Relaxed structures from a DFT study of SiCl4 adsorbed on chlorinated α-Al2O3(0001), with 5.1 terminal Cl and 5.1 bridging OH per nm²

They can include metastable forms and reference structures, such as a clean host or a free molecule. Learned potentials proposed many of the starting structures, and made any amorphous part.

A slab (Al56Cl18H14O84Si), relaxed in r2SCAN+rVV10 with the first 49 atoms held:
173
Lattice="12.5758 0 0 -6.2879 10.891 0 0 0 33" pbc="T T F"
Cl 7.958 1.451 5
Cl 3.473 2.996 5
Cl -1.035 4.543 5
Cl 7.07 6.114 5
Cl 2.557 7.667 5
Cl -1.926 9.218 5
Cl 6.163 10.778 5.001
H 1.761 1.189 6.833
H 9.84 2.751 6.829
H 5.354 4.301 6.833
H 0.86 5.86 6.831
H -3.632 7.416 6.831
H 4.453 8.972 6.831
H -0.038 10.528 6.832
Al 7.937 1.525 7.087
Al 3.446 3.079 7.087
Al -1.046 4.635 7.087
Al 7.04 6.192 7.087
Al 2.547 7.748 7.087
Al -1.944 9.303 7.087
Al 6.141 10.86 7.087
O 1.212 1.088 7.631
O 9.296 2.645 7.631
O 4.805 4.2 7.631
O 0.312 5.756 7.629
O -4.177 7.312 7.631
O 3.905 8.868 7.629
O -0.585 10.424 7.63
O 10.987 0.624 7.8
O 3.785 1.535 7.829
O 6.496 2.179 7.801
O -0.706 3.09 7.828
O 2.005 3.735 7.8
O 7.378 4.646 7.828
O -2.487 5.291 7.801
O 2.886 6.202 7.827
O 5.598 6.847 7.8
O -1.605 7.758 7.828
O 1.106 8.403 7.801
O 6.479 9.314 7.828
O -3.385 9.959 7.801
O 1.988 10.87 7.827
Al 5.338 1.126 8.641
Al 0.847 2.682 8.64
Al 8.931 4.238 8.641
Al 4.44 5.794 8.639
Al -0.051 7.349 8.64
Al -4.543 8.906 8.641
Al 3.542 10.462 8.64
Al 2.735 0.52 8.987
Al 10.819 2.076 8.986
Al 6.328 3.632 8.986
Al 1.837 5.188 8.986
Al -2.655 6.744 8.986
Al 5.43 8.3 8.986
Al 0.938 9.855 8.986
O 4.308 0.078 9.88
O 6.746 0.546 9.912
O 9.61 0.964 9.923
O -0.183 1.634 9.88
O 2.255 2.102 9.913
O 5.119 2.52 9.924
O 7.901 3.19 9.88
O 10.34 3.658 9.912
O 0.627 4.076 9.923
O 3.41 4.746 9.879
O 5.848 5.214 9.912
O 8.711 5.632 9.923
O -1.082 6.302 9.879
O 1.357 6.769 9.912
O 4.22 7.188 9.922
O 7.003 7.858 9.88
O -3.135 8.326 9.913
O -0.271 8.743 9.924
O 2.511 9.414 9.879
O 4.95 9.881 9.912
O -4.762 10.299 9.924
Al 12.563 0.003 10.737
Al 8.071 1.559 10.736
Al 3.58 3.115 10.737
Al -0.911 4.671 10.736
Al 7.173 6.227 10.736
Al 2.682 7.783 10.737
Al -1.81 9.338 10.737
Al 5.408 1.03 11.245
Al 0.917 2.585 11.245
Al 9.001 4.142 11.245
Al 4.509 5.697 11.244
Al 0.018 7.253 11.245
Al -4.473 8.809 11.245
Al 3.611 10.365 11.245
O 8.36 0.068 12.057
O 11.225 0.488 12.069
O 1.088 0.955 12.104
O 3.869 1.624 12.059
O 6.733 2.044 12.07
O 9.172 2.511 12.102
O -0.623 3.18 12.058
O 2.242 3.6 12.07
O 4.68 4.066 12.104
O 7.462 4.736 12.058
O -2.25 5.155 12.069
O 0.19 5.622 12.102
O 2.97 6.292 12.058
O 5.835 6.711 12.069
O 8.274 7.178 12.104
O -1.521 7.848 12.059
O 1.343 8.267 12.07
O 3.782 8.734 12.103
O 6.564 9.403 12.058
O -3.148 9.823 12.07
O -0.709 10.29 12.104
Al 2.66 0.513 13.002
Al 10.744 2.069 13
Al 6.253 3.624 13.001
Al 1.761 5.181 13.001
Al -2.73 6.736 13.002
Al 5.355 8.292 13.001
Al 0.863 9.848 13.001
Al 8.14 1.464 13.335
Al 3.649 3.019 13.337
Al -0.843 4.575 13.335
Al 7.242 6.131 13.336
Al 2.751 7.687 13.337
Al -1.741 9.243 13.337
Al -6.231 10.799 13.337
O 6.984 0.412 14.181
O 9.693 1.051 14.151
O 2.491 1.968 14.183
O 5.201 2.605 14.156
O -1.999 3.523 14.181
O 0.709 4.162 14.153
O 6.085 5.079 14.18
O 8.794 5.717 14.155
O 1.594 6.636 14.182
O 4.303 7.273 14.154
O -2.898 8.192 14.184
O -0.188 8.83 14.154
O 5.187 9.746 14.181
O -4.679 10.385 14.156
O -0.308 1.499 14.363
O 7.775 3.055 14.357
O 3.283 4.611 14.358
O -1.21 6.167 14.354
O 6.875 7.722 14.356
O 2.387 9.279 14.36
O -2.106 10.835 14.358
Al 5.543 1.062 14.899
Al 1.051 2.622 14.9
Al 9.135 4.175 14.898
Al 4.644 5.73 14.897
Al 0.15 7.286 14.896
Al -4.342 8.842 14.899
Al 3.747 10.401 14.897
H 11.722 1.389 15.161
H 7.232 2.948 15.158
H 2.741 4.503 15.159
H -1.75 6.059 15.157
H 6.332 7.614 15.157
H 1.841 9.173 15.159
H -2.651 10.729 15.158
Cl 5.545 1.14 16.987
Cl 1.062 2.726 16.987
Cl 9.131 4.261 16.985
Cl 4.645 5.816 16.983
Cl 0.13 7.365 16.982
Cl -4.364 8.921 16.987
Cl 3.758 10.508 16.981
Cl 4.73 8.256 19.845
Cl 1.608 9.339 19.817
Cl 2.231 6.094 19.865
Si 2.854 7.906 20.514
Cl 2.847 7.935 22.535

A slab (Al56Cl18H14O84Si), relaxed in r2SCAN+rVV10 with the first 49 atoms held:
173
Lattice="12.5758 0 0 -6.2879 10.891 0 0 0 33" pbc="T T F"
Cl 7.958 1.451 5
Cl 3.473 2.996 5
Cl -1.035 4.543 5
Cl 7.07 6.114 5
Cl 2.557 7.667 5
Cl -1.926 9.218 5
Cl 6.163 10.778 5.001
H 1.761 1.189 6.833
H 9.84 2.751 6.829
H 5.354 4.301 6.833
H 0.86 5.86 6.831
H -3.632 7.416 6.831
H 4.453 8.972 6.831
H -0.038 10.528 6.832
Al 7.937 1.525 7.087
Al 3.446 3.079 7.087
Al -1.046 4.635 7.087
Al 7.04 6.192 7.087
Al 2.547 7.748 7.087
Al -1.944 9.303 7.087
Al 6.141 10.86 7.087
O 1.212 1.088 7.631
O 9.296 2.645 7.631
O 4.805 4.2 7.631
O 0.312 5.756 7.629
O -4.177 7.312 7.631
O 3.905 8.868 7.629
O -0.585 10.424 7.63
O 10.987 0.624 7.8
O 3.785 1.535 7.829
O 6.496 2.179 7.801
O -0.706 3.09 7.828
O 2.005 3.735 7.8
O 7.378 4.646 7.828
O -2.487 5.291 7.801
O 2.886 6.202 7.827
O 5.598 6.847 7.8
O -1.605 7.758 7.828
O 1.106 8.403 7.801
O 6.479 9.314 7.828
O -3.385 9.959 7.801
O 1.988 10.87 7.827
Al 5.338 1.126 8.641
Al 0.847 2.682 8.64
Al 8.931 4.238 8.641
Al 4.44 5.794 8.639
Al -0.051 7.349 8.64
Al -4.543 8.906 8.641
Al 3.542 10.462 8.64
Al 2.735 0.52 8.987
Al 10.819 2.076 8.986
Al 6.328 3.632 8.986
Al 1.837 5.188 8.986
Al -2.655 6.744 8.986
Al 5.43 8.3 8.986
Al 0.938 9.855 8.986
O 4.308 0.078 9.88
O 6.746 0.546 9.912
O 9.61 0.964 9.923
O -0.184 1.634 9.88
O 2.255 2.102 9.913
O 5.118 2.52 9.924
O 7.901 3.19 9.88
O 10.34 3.658 9.913
O 0.627 4.076 9.924
O 3.41 4.746 9.879
O 5.848 5.214 9.912
O 8.712 5.632 9.923
O -1.082 6.301 9.88
O 1.357 6.769 9.912
O 4.22 7.188 9.922
O 7.002 7.858 9.88
O -3.135 8.325 9.913
O -0.271 8.743 9.923
O 2.511 9.414 9.879
O 4.95 9.881 9.912
O -4.763 10.299 9.924
Al 12.562 0.004 10.737
Al 8.071 1.559 10.736
Al 3.58 3.115 10.737
Al -0.912 4.671 10.737
Al 7.173 6.227 10.736
Al 2.681 7.783 10.736
Al -1.81 9.338 10.736
Al 5.407 1.03 11.245
Al 0.916 2.586 11.245
Al 9.001 4.141 11.245
Al 4.51 5.697 11.245
Al 0.018 7.253 11.244
Al -4.473 8.809 11.245
Al 3.611 10.365 11.245
O 8.36 0.068 12.058
O 11.224 0.488 12.07
O 1.087 0.955 12.104
O 3.868 1.624 12.059
O 6.733 2.043 12.068
O 9.172 2.51 12.103
O -0.623 3.18 12.06
O 2.241 3.6 12.071
O 4.68 4.066 12.103
O 7.462 4.736 12.057
O -2.25 5.155 12.07
O 0.189 5.622 12.104
O 2.97 6.291 12.058
O 5.835 6.712 12.069
O 8.274 7.178 12.103
O -1.521 7.847 12.058
O 1.343 8.267 12.069
O 3.782 8.734 12.103
O 6.563 9.403 12.059
O -3.148 9.823 12.07
O -0.71 10.29 12.102
Al 2.659 0.513 13.002
Al 10.744 2.068 13.003
Al 6.253 3.623 13
Al 1.761 5.18 13.002
Al -2.73 6.736 13.001
Al 5.354 8.291 13.002
Al 0.863 9.848 13.001
Al 8.14 1.462 13.335
Al 3.649 3.019 13.337
Al -0.843 4.575 13.338
Al 7.243 6.131 13.336
Al 2.75 7.687 13.336
Al -1.741 9.243 13.336
Al -6.232 10.798 13.337
O 6.983 0.411 14.181
O 9.692 1.05 14.155
O 2.492 1.968 14.182
O 5.201 2.605 14.154
O -2 3.524 14.185
O 0.71 4.162 14.155
O 6.086 5.078 14.179
O 8.795 5.717 14.155
O 1.594 6.635 14.183
O 4.302 7.273 14.153
O -2.898 8.191 14.181
O -0.189 8.829 14.152
O 5.186 9.747 14.182
O -4.681 10.385 14.155
O -0.31 1.499 14.358
O 7.772 3.053 14.351
O 3.286 4.61 14.365
O -1.207 6.167 14.359
O 6.877 7.721 14.36
O 2.385 9.277 14.358
O -2.106 10.834 14.358
Al 5.541 1.063 14.899
Al 1.05 2.619 14.899
Al 9.13 4.173 14.896
Al 4.647 5.732 14.897
Al 0.152 7.288 14.897
Al -4.34 8.842 14.899
Al 3.744 10.398 14.9
H 11.723 1.389 15.159
H 7.233 2.945 15.155
H 2.739 4.501 15.163
H -1.754 6.061 15.158
H 6.337 7.607 15.162
H 1.842 9.168 15.159
H -2.649 10.724 15.159
Cl 5.533 1.148 16.986
Cl 1.047 2.706 16.985
Cl 9.079 4.239 16.983
Cl 4.683 5.839 16.983
Cl 0.145 7.394 16.983
Cl -4.339 8.927 16.986
Cl 3.738 10.484 16.986
Cl -1.029 4.699 19.53
Cl 2.213 5.333 19.552
Si 0.473 5.584 20.553
Cl 0.086 7.559 20.746
Cl 0.625 4.745 22.387

A slab (Al56Cl18H14O84Si), relaxed in r2SCAN+rVV10 with the first 49 atoms held:
173
Lattice="12.5758 0 0 -6.2879 10.891 0 0 0 33" pbc="T T F"
Cl 7.958 1.451 5
Cl 3.473 2.996 5
Cl -1.035 4.543 5
Cl 7.07 6.114 5
Cl 2.557 7.667 5
Cl -1.926 9.218 5
Cl 6.163 10.778 5.001
H 1.761 1.189 6.833
H 9.84 2.751 6.829
H 5.354 4.301 6.833
H 0.86 5.86 6.831
H -3.632 7.416 6.831
H 4.453 8.972 6.831
H -0.038 10.528 6.832
Al 7.937 1.525 7.087
Al 3.446 3.079 7.087
Al -1.046 4.635 7.087
Al 7.04 6.192 7.087
Al 2.547 7.748 7.087
Al -1.944 9.303 7.087
Al 6.141 10.86 7.087
O 1.212 1.088 7.631
O 9.296 2.645 7.631
O 4.805 4.2 7.631
O 0.312 5.756 7.629
O -4.177 7.312 7.631
O 3.905 8.868 7.629
O -0.585 10.424 7.63
O 10.987 0.624 7.8
O 3.785 1.535 7.829
O 6.496 2.179 7.801
O -0.706 3.09 7.828
O 2.005 3.735 7.8
O 7.378 4.646 7.828
O -2.487 5.291 7.801
O 2.886 6.202 7.827
O 5.598 6.847 7.8
O -1.605 7.758 7.828
O 1.106 8.403 7.801
O 6.479 9.314 7.828
O -3.385 9.959 7.801
O 1.988 10.87 7.827
Al 5.338 1.126 8.641
Al 0.847 2.682 8.64
Al 8.931 4.238 8.641
Al 4.44 5.794 8.639
Al -0.051 7.349 8.64
Al -4.543 8.906 8.641
Al 3.542 10.462 8.64
Al 2.735 0.52 8.987
Al 10.819 2.077 8.986
Al 6.328 3.632 8.987
Al 1.837 5.188 8.986
Al -2.655 6.744 8.986
Al 5.43 8.3 8.986
Al 0.938 9.855 8.986
O 4.308 0.078 9.88
O 6.747 0.546 9.913
O 9.61 0.965 9.923
O -0.183 1.634 9.879
O 2.255 2.102 9.912
O 5.119 2.52 9.924
O 7.901 3.19 9.88
O 10.34 3.658 9.913
O 0.627 4.076 9.923
O 3.41 4.746 9.879
O 5.848 5.214 9.912
O 8.711 5.632 9.923
O -1.082 6.302 9.879
O 1.357 6.769 9.912
O 4.22 7.188 9.922
O 7.003 7.858 9.879
O -3.135 8.326 9.912
O -0.271 8.743 9.923
O 2.512 9.414 9.879
O 4.95 9.882 9.912
O -4.763 10.3 9.923
Al 12.563 0.004 10.737
Al 8.072 1.559 10.737
Al 3.58 3.115 10.737
Al -0.911 4.671 10.737
Al 7.173 6.227 10.736
Al 2.682 7.783 10.736
Al -1.81 9.338 10.737
Al 5.409 1.03 11.245
Al 0.916 2.586 11.245
Al 9.001 4.142 11.245
Al 4.51 5.697 11.244
Al 0.018 7.253 11.245
Al -4.473 8.809 11.245
Al 3.611 10.365 11.245
O 8.361 0.069 12.059
O 11.224 0.488 12.069
O 1.087 0.955 12.103
O 3.869 1.624 12.058
O 6.734 2.044 12.07
O 9.172 2.511 12.104
O -0.622 3.18 12.058
O 2.242 3.6 12.069
O 4.681 4.066 12.103
O 7.462 4.736 12.058
O -2.25 5.156 12.069
O 0.189 5.622 12.103
O 2.971 6.292 12.056
O 5.835 6.711 12.068
O 8.274 7.178 12.102
O -1.521 7.848 12.058
O 1.344 8.268 12.068
O 3.783 8.734 12.102
O 6.563 9.404 12.058
O -3.148 9.823 12.069
O -0.709 10.29 12.103
Al 2.66 0.513 13
Al 10.745 2.069 13.002
Al 6.253 3.625 13.001
Al 1.762 5.18 13
Al -2.73 6.737 13.002
Al 5.355 8.292 13.002
Al 0.864 9.848 13.002
Al 8.141 1.464 13.338
Al 3.65 3.02 13.336
Al -0.842 4.576 13.337
Al 7.242 6.131 13.335
Al 2.751 7.687 13.334
Al -1.74 9.243 13.336
Al -6.232 10.799 13.336
O 6.984 0.412 14.182
O 9.693 1.05 14.156
O 2.493 1.968 14.181
O 5.202 2.606 14.155
O -1.999 3.524 14.182
O 0.71 4.162 14.155
O 6.085 5.08 14.181
O 8.793 5.719 14.153
O 1.595 6.634 14.178
O 4.302 7.274 14.153
O -2.898 8.192 14.182
O -0.189 8.829 14.153
O 5.187 9.748 14.183
O -4.68 10.386 14.153
O -0.309 1.501 14.357
O 7.777 3.057 14.362
O 3.284 4.612 14.357
O -1.208 6.167 14.358
O 6.874 7.723 14.352
O 2.384 9.278 14.356
O -2.106 10.836 14.357
Al 5.542 1.064 14.899
Al 1.052 2.619 14.899
Al 9.137 4.179 14.899
Al 4.644 5.732 14.898
Al 0.154 7.286 14.895
Al -4.342 8.842 14.894
Al 3.744 10.398 14.899
H 11.721 1.394 15.156
H 7.229 2.951 15.159
H 2.738 4.507 15.156
H -1.749 6.06 15.16
H 6.335 7.617 15.156
H 1.842 9.169 15.158
H -2.652 10.73 15.156
Cl 5.537 1.149 16.986
Cl 1.052 2.698 16.986
Cl 9.15 4.287 16.986
Cl 4.64 5.818 16.985
Cl 0.162 7.371 16.981
Cl -4.372 8.92 16.98
Cl 3.725 10.479 16.986
Cl -2.33 7.511 19.774
Cl 0.17 9.668 19.922
Cl -2.943 10.758 19.884
Si -1.719 9.284 20.532
Cl -1.773 9.204 22.552

A slab (Al56Cl18H14O84Si), relaxed in r2SCAN+rVV10 with the first 49 atoms held:
173
Lattice="12.5758 0 0 -6.2879 10.891 0 0 0 33" pbc="T T F"
Cl 7.958 1.451 5
Cl 3.473 2.996 5
Cl -1.035 4.543 5
Cl 7.07 6.114 5
Cl 2.557 7.667 5
Cl -1.926 9.218 5
Cl 6.163 10.778 5.001
H 1.761 1.189 6.833
H 9.84 2.751 6.829
H 5.354 4.301 6.833
H 0.86 5.86 6.831
H -3.632 7.416 6.831
H 4.453 8.972 6.831
H -0.038 10.528 6.832
Al 7.937 1.525 7.087
Al 3.446 3.079 7.087
Al -1.046 4.635 7.087
Al 7.04 6.192 7.087
Al 2.547 7.748 7.087
Al -1.944 9.303 7.087
Al 6.141 10.86 7.087
O 1.212 1.088 7.631
O 9.296 2.645 7.631
O 4.805 4.2 7.631
O 0.312 5.756 7.629
O -4.177 7.312 7.631
O 3.905 8.868 7.629
O -0.585 10.424 7.63
O 10.987 0.624 7.8
O 3.785 1.535 7.829
O 6.496 2.179 7.801
O -0.706 3.09 7.828
O 2.005 3.735 7.8
O 7.378 4.646 7.828
O -2.487 5.291 7.801
O 2.886 6.202 7.827
O 5.598 6.847 7.8
O -1.605 7.758 7.828
O 1.106 8.403 7.801
O 6.479 9.314 7.828
O -3.385 9.959 7.801
O 1.988 10.87 7.827
Al 5.338 1.126 8.641
Al 0.847 2.682 8.64
Al 8.931 4.238 8.641
Al 4.44 5.794 8.639
Al -0.051 7.349 8.64
Al -4.543 8.906 8.641
Al 3.542 10.462 8.64
Al 2.735 0.52 8.987
Al 10.82 2.076 8.988
Al 6.328 3.631 8.987
Al 1.837 5.187 8.986
Al -2.656 6.744 8.983
Al 5.429 8.302 8.986
Al 0.938 9.855 8.985
O 4.31 0.077 9.877
O 6.75 0.544 9.913
O 9.613 0.965 9.929
O -0.186 1.635 9.886
O 2.252 2.101 9.913
O 5.121 2.52 9.92
O 7.904 3.187 9.883
O 10.339 3.656 9.916
O 0.624 4.073 9.927
O 3.409 4.745 9.877
O 5.847 5.215 9.909
O 8.712 5.632 9.92
O -1.083 6.301 9.878
O 1.356 6.766 9.908
O 4.218 7.188 9.921
O 7 7.861 9.877
O -3.136 8.326 9.908
O -0.271 8.743 9.919
O 2.513 9.416 9.878
O 4.952 9.887 9.919
O -4.764 10.3 9.926
Al 12.565 0.007 10.749
Al 8.072 1.555 10.743
Al 3.58 3.112 10.733
Al -0.913 4.673 10.739
Al 7.173 6.229 10.728
Al 2.68 7.784 10.73
Al -1.809 9.336 10.732
Al 5.413 1.027 11.243
Al 8.999 4.136 11.245
Al 4.508 5.696 11.243
Al 0.019 7.248 11.241
Al -4.478 8.815 11.241
Al 3.617 10.368 11.25
Al 0.911 2.589 11.252
O 3.875 1.623 12.045
O 7.459 4.735 12.048
O -1.521 7.849 12.047
O 8.369 0.072 12.067
O 11.223 0.495 12.101
O 1.083 0.954 12.106
O 6.737 2.04 12.068
O 9.175 2.51 12.125
O -0.634 3.174 12.077
O 2.241 3.601 12.071
O 4.683 4.064 12.095
O -2.252 5.151 12.066
O 0.185 5.62 12.102
O 2.968 6.284 12.059
O 5.832 6.715 12.065
O 8.269 7.184 12.087
O 1.342 8.261 12.055
O 3.787 8.734 12.099
O 6.562 9.41 12.07
O -3.147 9.824 12.063
O -0.704 10.287 12.102
Al 2.665 0.509 12.987
Al 10.739 2.074 13.03
Al 6.255 3.623 12.993
Al 1.755 5.175 13.016
Al -2.734 6.743 12.978
Al 5.354 8.297 13.008
Al 0.869 9.84 13.003
Al 3.66 3.02 13.327
Al -0.86 4.578 13.342
Al 7.232 6.136 13.319
Al 2.748 7.677 13.321
Al -1.735 9.242 13.331
Al 8.145 1.458 13.351
Al -6.226 10.812 13.359
O 2.501 1.951 14.144
O 5.208 2.6 14.149
O 0.687 4.165 14.149
O 8.79 5.734 14.117
O 4.297 7.274 14.148
O 6.985 0.408 14.186
O 9.7 1.046 14.206
O -2.02 3.538 14.225
O 6.083 5.079 14.168
O 1.591 6.637 14.182
O -2.896 8.19 14.166
O -0.19 8.823 14.154
O 5.193 9.758 14.207
O -4.671 10.381 14.161
O -1.219 6.174 14.342
O 2.363 9.276 14.289
O -0.255 1.518 14.436
O 7.769 3.053 14.354
O 3.29 4.592 14.376
O 6.871 7.72 14.355
O -2.1 10.83 14.353
Al 5.542 1.06 14.898
Al 1.118 2.659 14.907
Al 9.091 4.21 14.895
Al 4.641 5.73 14.894
Al 0.146 7.28 14.898
Al -4.336 8.83 14.886
Al 3.723 10.361 14.904
H 7.209 2.967 15.146
H -1.778 6.095 15.134
H 1.865 9.157 15.119
H -2.654 10.723 15.145
H 11.752 1.417 15.222
H 2.819 4.39 15.218
H 6.343 7.588 15.163
Cl 1.761 3.113 16.872
Cl 8.777 4.508 16.948
Cl 5.534 1.143 16.987
Cl 4.726 5.875 16.977
Cl 0.068 7.309 16.987
Cl -4.3 8.865 16.977
Cl 3.453 10.03 16.963
Cl 11.091 2.235 17.318
Cl 0.383 0.19 19.13
Si -0.948 1.693 19.225
Cl -0.15 3.31 20.119
Cl 9.956 1.116 20.187
